Relaxed surfaces of BaSi2O5 (Pnma)

Miller indices refer to the conventional cell with roughly a = 13.5 Å, b = 7.7 Å, c = 4.6 Å. A slab's termination, or an adsorbate's site, needn't be the most stable one. Unless it was free, the lattice is the bulk crystal's, which may come from another functional.

A (212) slab (20 Ba, 100 O and 40 Si atoms), relaxed in r2SCAN with the first 64 atoms held:
160
Lattice="14.3248 0 0 -1.4978 16.0106 0 0 0 26.2764" pbc="T T F"
O 10.951 3.581 11.188
Si 10.058 7.547 11.228
Si 3.308 2.801 11.325
O 0.753 14.924 11.424
O 8.629 6.947 11.523
Ba 7.401 13.27 11.594
O 3.326 6.853 11.665
O 10.999 10.859 11.678
O 5.696 11.013 11.749
Si 4.267 11.679 11.683
O 4.405 13.312 11.743
O 3.374 15.734 11.698
O 13.572 3.036 11.848
Ba 0.883 5.348 11.889
Si 11.017 14.999 11.992
O 2.889 1.392 12.053
O 11.435 13.418 12.116
Si 1.81 15.822 12.176
Ba -0.883 9.462 12.28
O 0.753 11.774 12.321
O 9.919 1.498 12.425
O 8.629 3.797 12.42
Si 10.058 3.131 12.485
O 3.326 3.952 12.49
O 10.999 7.958 12.504
O 9.453 15.087 12.47
Ba 6.924 1.541 12.574
O 5.696 7.864 12.645
O 12.074 15.897 12.744
Si 11.017 12.009 12.843
Si 4.267 7.264 12.94
O 3.374 11.23 12.98
Si 10.058 0.142 13.336
O 9.453 12.186 13.296
Si 1.81 11.407 13.433
O 0.753 7.518 13.532
O 7.131 15.552 13.631
Ba 7.401 5.865 13.702
O 10.999 3.454 13.786
Si 4.267 4.274 13.791
O 3.374 8.329 13.806
O 1.828 15.458 13.772
O 5.696 3.608 13.857
O 4.405 5.907 13.851
O 12.074 11.642 13.956
Ba -0.615 13.954 13.997
Si 11.017 7.594 14.1
O 11.435 6.013 14.224
O 1.392 9.998 14.161
Si 1.81 8.417 14.284
Ba 13.442 2.057 14.388
O 0.753 4.369 14.429
O 8.422 10.104 14.533
O 7.131 12.402 14.527
O 10.999 0.553 14.612
O 9.453 7.682 14.578
Si 8.56 11.737 14.593
O 1.828 12.557 14.598
Ba 5.426 10.146 14.682
O 5.696 0.459 14.753
O 12.074 8.492 14.852
Si 11.017 4.604 14.951
Si 2.769 15.869 15.048
O 3.374 3.824 15.088
O 11.772 0.365 8.067
O 10.138 2.685 8.059
O 12.662 6.868 8.279
Ba 0.287 8.451 8.382
O 2.152 10.443 8.365
Ba 8.337 0.383 8.52
O 5.065 1.172 8.64
O 5.046 3.918 8.585
O 6.948 5.871 8.573
O 5.021 10.248 8.582
O 1.133 15.86 8.598
Si 11.246 1.809 8.748
Si 5.493 5.445 8.79
O 12.845 12.975 8.834
Si 2.622 15.914 8.912
Si 3.542 10.243 9.127
O 10.789 11.134 9.135
Si 12.324 11.575 9.22
O 4.436 6.461 9.316
O 8.585 14.449 9.28
O 12.564 2.516 9.421
Si 5.599 2.578 9.384
O 3.432 14.609 9.421
Si 9.728 15.517 9.409
O 7.163 2.525 9.526
Ba 9.066 4.662 9.519
O 1.793 6.742 9.532
O -0.947 10.509 9.703
Si 12.526 6.534 9.808
Ba 1.005 12.603 9.771
O 10.481 0.92 9.952
O 3.467 8.822 10.043
Si 3.156 7.253 10.088
O 2.221 3.101 10.243
O 12.977 4.975 10.198
Ba 0.585 0.957 10.299
O 10.922 6.504 10.312
O 9.923 8.908 10.316
Ba 6.648 9.146 10.272
Si 9.946 10.527 10.431
O 3.393 11.423 10.352
O 11.03 15.276 10.37
O 8.495 11.108 10.572
O 5.725 15.322 10.599
Si 12.549 3.525 10.738
O 4.877 2.61 10.839
O 13.444 7.46 10.754
Si 4.314 14.68 10.875
O 9.448 4.795 15.437
Si 8.513 8.735 15.401
Si 1.776 3.88 15.538
O -0.617 15.956 15.523
O 7.102 8.094 15.678
O 4.332 12.308 15.704
Si 2.881 12.889 15.845
O 1.797 8.14 15.907
O 9.434 11.993 15.925
O 3.403 0.901 15.965
O 12.104 4.304 16.033
Ba -0.585 6.448 15.977
Ba 6.179 14.27 16.004
O 2.904 14.507 15.961
O 1.348 2.431 16.078
Si 11.169 0.152 16.188
O 9.36 14.594 16.233
O 3.844 6.486 16.325
Si 1.798 0.871 16.468
Ba 11.822 10.812 16.506
O -0.551 12.907 16.573
O 12.532 0.663 16.744
Ba 5.259 2.743 16.757
O 7.161 4.88 16.751
Si 8.725 4.828 16.892
O 1.761 4.89 16.855
Si 3.099 7.899 16.867
O 9.395 8.807 16.856
O 9.889 0.944 16.961
O 4.242 8.966 16.996
Si 0.503 11.841 17.056
O 2.038 12.282 17.142
Si 9.285 13.173 17.15
Si 10.205 7.502 17.364
O -0.018 10.441 17.442
Si 8.832 1.96 17.486
Si 3.079 5.597 17.529
O 9.259 6.234 17.636
O 7.377 1.534 17.703
O 9.279 3.487 17.692
O 11.694 7.556 17.678
O 7.806 13.168 17.694
Ba 5.987 7.023 17.757
O 10.675 12.973 17.912
Ba 12.54 14.965 17.895
O 1.663 0.537 17.998
O 4.186 4.721 18.218
O 2.553 7.041 18.209

A (021) slab (16 Ba, 80 O and 32 Si atoms), relaxed in r2SCAN with the first 52 atoms held:
128
Lattice="12.046 0 0 0 13.5552 0 0 0 27.398" pbc="T T F"
Si 5.77 9.264 11.431
O 10.549 10.587 11.441
Si 10.518 2.486 11.526
O 5.739 3.81 11.516
Ba 1.996 0.593 11.582
O 11.381 1.172 11.665
O 11.297 7.95 11.734
Si 4.969 2.486 12.096
O 1.388 4.585 12.088
O 5.058 10.587 12.082
O 7.096 8.97 12.35
Si 3.515 11.069 12.341
O 3.425 2.968 12.355
O 9.232 5.605 12.703
O 9.149 12.383 12.772
O 2.744 9.745 12.921
Si 10.012 11.069 12.911
Ba 6.487 12.963 12.855
O 9.981 2.968 12.996
Si 2.714 4.291 13.007
O 3.577 5.605 13.145
Ba 6.238 6.185 13.062
O 3.493 12.383 13.215
O 5.63 2.192 13.568
Si 9.211 4.291 13.577
O 9.3 9.745 13.562
O 7.667 3.81 13.836
Si 7.757 9.264 13.821
O 11.338 11.363 13.83
O 1.428 1.172 14.183
Ba 10.729 7.37 14.336
O 1.344 7.95 14.253
Si 2.207 9.264 14.391
O 6.986 10.587 14.402
Ba 10.48 0.593 14.543
Si 6.956 2.486 14.487
O 2.177 3.81 14.477
O 7.819 1.172 14.626
O 7.735 7.95 14.695
O 9.871 4.585 15.049
O 1.496 10.587 15.043
Si 1.406 2.486 15.057
O 11.909 2.968 15.316
O 3.534 8.97 15.31
Si 11.998 11.069 15.302
O 5.67 5.605 15.664
O 5.586 12.383 15.733
Ba 2.925 12.963 15.816
O 11.228 9.745 15.882
Si 6.449 11.069 15.872
O 6.419 2.968 15.957
Si 11.198 4.291 15.967
O 3.051 4.76 7.494
O 4.265 8.837 7.572
Ba 4.946 6.349 7.822
O 8.318 7.761 8.111
Si 4.048 10.226 8.167
O 3.578 2.093 8.299
O 5.309 11.246 8.319
O 8.139 10.532 8.428
O 8.417 1.084 8.469
O 9.286 3.795 8.521
O 2.594 10.744 8.544
Si 3.189 3.611 8.586
Ba 5.637 0.792 8.671
Si 8.835 9.086 8.661
Si 8.531 2.55 9.101
Si 6.739 11.022 9.236
O 6.905 2.971 9.353
O 4.56 4.275 9.385
O 10.222 9.093 9.453
O 1.912 3.553 9.716
O 0.621 12.34 9.708
Ba 9.699 5.832 9.844
Si 1.538 11.08 9.84
O 6.779 5.634 9.879
Si 6.07 4.229 9.981
O 0.502 5.88 9.986
O 6.393 9.63 9.973
Ba 9.939 13.113 9.968
O 7.023 12.312 10.071
O 0.702 9.687 10.22
Si 0.799 4.429 10.524
O 9.16 2.222 10.658
O 11.401 3.655 10.789
Si 11.24 9.241 10.806
O 2.737 11.358 10.935
O 4.979 1.141 11.256
O 4.78 8.038 11.346
Ba 2.063 7.334 11.553
Ba 2.858 6.222 15.845
O 0.141 5.517 16.052
O 11.989 12.414 16.143
O 2.184 2.197 16.463
Si 5.727 4.315 16.592
O 5.566 9.9 16.609
O 7.807 11.334 16.74
Si 4.122 9.126 16.874
O 4.22 3.868 17.178
O 9.944 1.243 17.327
Ba 7.028 0.443 17.43
O 10.574 3.925 17.425
O 4.42 7.675 17.412
Si 10.898 9.326 17.417
O 10.189 7.922 17.519
Si 3.383 2.475 17.558
Ba 7.268 7.724 17.554
O 4.3 1.215 17.69
O 3.01 10.002 17.682
O 6.745 4.463 17.945
O 0.361 9.28 18.013
O 10.063 10.585 18.045
Si 10.228 2.533 18.162
Si 8.437 11.005 18.297
Si 8.133 4.469 18.737
Ba 11.33 12.763 18.727
Si 1.732 9.945 18.812
O 2.327 2.811 18.854
O 7.681 9.761 18.877
O 8.55 12.472 18.929
O 8.829 3.023 18.97
O 11.658 2.309 19.079
O 1.344 11.462 19.099
Si 0.873 3.329 19.231
O 8.649 5.794 19.288
Ba 12.021 7.206 19.576
O 0.656 4.718 19.826
O 1.87 8.795 19.904

A (130) slab (20 Ba, 100 O and 40 Si atoms), relaxed in r2SCAN with the first 58 atoms held:
160
Lattice="4.632 0 0 0 41.3882 0 0 0 28.2794" pbc="T T F"
O 4.427 9.171 11.841
O 0.715 37.567 11.917
Si 2.953 16.409 12.052
Ba 0.996 28.294 12.138
O 1.104 40.29 12.119
Ba 3.312 6.435 12.359
Si 0.637 18.32 12.445
O 3.42 35.827 12.378
O 3.031 38.55 12.58
O 1.601 17.028 12.736
O 2.111 25.558 12.656
O 1.104 12.829 12.814
Si 3.995 37.241 12.78
O 3.528 15.24 12.943
O 3.031 11.041 13.021
Si 0.637 32.217 12.977
O 2.521 2.512 13.101
O 1.601 30.908 13.178
Si 3.995 9.75 13.313
Ba 1.32 21.634 13.399
O 1.212 33.63 13.38
O 3.528 29.168 13.639
Ba 3.636 41.164 13.62
Si 1.679 11.661 13.706
O 3.917 31.89 13.841
O 0.205 18.898 13.917
O 0.715 10.369 13.997
Si 2.953 30.582 14.041
O 1.212 6.17 14.075
O 3.42 8.581 14.204
Si 1.679 25.558 14.238
O 3.917 4.382 14.282
O 0.715 24.249 14.439
O 4.427 37.241 14.362
Si 2.953 3.09 14.574
O 1.104 26.971 14.64
Ba 0.996 14.975 14.66
O 3.42 22.509 14.9
Ba 3.312 34.505 14.88
Si 0.637 5.001 14.966
O 3.031 25.231 15.101
O 2.111 12.239 15.178
O 1.601 3.71 15.258
Si 3.995 23.922 15.302
O 1.104 40.899 15.336
O 3.528 1.922 15.465
Si 0.637 18.898 15.499
O 3.031 39.111 15.543
O 2.521 30.582 15.623
O 1.601 17.589 15.7
Si 3.995 37.819 15.835
Ba 1.32 8.316 15.921
O 1.212 20.312 15.901
Ba 3.636 27.845 16.141
O 3.528 15.849 16.161
Si 1.679 39.73 16.227
O 0.205 5.58 16.439
O 3.917 18.572 16.362
O 2.183 38.352 7.757
O 1.696 16.084 8.096
O 2.585 28.717 8.227
Si 0.82 17.372 8.41
O 1.264 18.832 8.43
O 2.918 40.905 8.624
Ba 1.481 6.588 8.68
O 3.952 17.009 8.741
Si 3.029 39.353 8.719
O 0.235 4.469 8.845
O 3.659 14.276 8.82
Ba 3.648 26.546 8.91
Si 1.094 37.807 8.868
O 4.563 38.952 8.903
Si 3.006 15.662 9.018
O 0.741 36.351 9.128
O 3.913 30.877 9.246
O 1.251 32.778 9.179
Si 1.826 10.735 9.395
O 4.362 22.264 9.357
O 1.042 9.296 9.491
Si 2.921 29.613 9.513
Ba 0.734 0.374 9.722
O 3.366 10.383 9.737
O 3.676 7.653 9.769
Ba 3.375 20.052 9.886
Si 0.596 31.546 9.906
O 1.273 12.031 10.01
O 2.119 38.702 10.097
Si 4.207 9.073 10.227
O 1.225 26.061 10.228
O 1.586 30.273 10.227
Si 0.519 4.232 10.393
O 3.138 24.34 10.536
O 2.474 15.858 10.573
O 3.498 28.526 10.586
O 1.455 2.893 10.671
Si 4.072 22.976 10.744
Ba 1.564 34.608 10.826
O 1.176 5.582 11.007
O 3.381 1.169 11.097
Ba 3.683 13.169 11.118
Si 1.755 24.902 11.194
O 3.787 3.899 11.266
O 0.167 32.169 11.41
Si 2.836 2.589 11.502
O 1.22 19.455 11.532
O 0.794 23.623 11.461
O 3.938 17.665 11.747
O 3.467 21.916 11.803
Si 1.671 38.851 11.759
Si 2.961 17.288 16.521
O 1.165 34.223 16.476
O 0.694 38.474 16.532
O 3.412 36.684 16.747
Si 1.796 12.162 16.778
O 3.839 32.516 16.818
O 4.465 23.97 16.87
O 0.845 10.852 17.013
Si 2.878 31.237 17.086
Ba 0.948 1.581 17.162
O 1.251 13.582 17.183
O 3.456 9.169 17.273
Ba 3.069 21.531 17.453
Si 0.561 33.163 17.536
O 3.177 11.858 17.608
O 1.134 27.613 17.694
O 1.495 31.799 17.744
O 2.158 40.281 17.707
Si 4.112 10.519 17.887
Si 0.425 5.678 18.052
O 3.045 25.866 18.052
O 3.407 30.078 18.051
O 2.513 17.437 18.182
O 3.359 2.72 18.27
Si 4.035 24.593 18.373
Ba 1.257 36.087 18.394
O 1.266 4.368 18.543
O 0.955 7.098 18.511
Ba 3.898 14.377 18.557
O 3.59 5.455 18.788
Si 1.71 26.526 18.766
Si 2.806 4.016 18.884
O 0.27 33.875 18.922
O 0.718 25.262 19.033
O 3.381 23.361 19.1
O 3.892 19.788 19.152
Si 1.626 40.477 19.261
O 4.397 10.282 19.435
O 0.069 17.187 19.377
Si 3.538 18.332 19.411
Ba 0.985 29.593 19.37
O 0.973 0.474 19.459
O 0.681 39.13 19.539
Ba 3.151 8.163 19.599
Si 1.603 16.786 19.56
O 1.714 15.234 19.655
O 3.369 37.307 19.85
Si 3.812 38.768 19.87
O 2.047 27.422 20.052
O 2.937 40.055 20.184
O 2.45 17.787 20.523
